Relaxed structures from a DFT study of gaseous ReOCl; name: chlorooxorhenium

They can include metastable forms and fragments. An ion may have rearranged or come apart. Learned potentials proposed many of the starting structures.

The neutral form of ReOCl (1 Cl, 1 O and 1 Re atoms, triplet), relaxed in ωB97X-D3(BJ):
3
pbc="F F F"
Re 0.091 0.356 0.388
O 1.626 -0.268 0.429
Cl -1.718 -0.087 -0.818

The cation of ReOCl (1 Cl, 1 O and 1 Re atoms, charge +1, quartet), relaxed in ωB97X-D3(BJ):
3
pbc="F F F"
Re 0.082 0.325 0.434
O 1.6 -0.304 0.342
Cl -1.682 -0.021 -0.776

The anion of ReOCl (1 Cl, 1 O and 1 Re atoms, charge -1, doublet), relaxed in ωB97X-D3(BJ):
3
pbc="F F F"
Re 0.198 -0.001 0.083
O 1.777 -0.073 0.692
Cl -1.976 0.075 -0.775
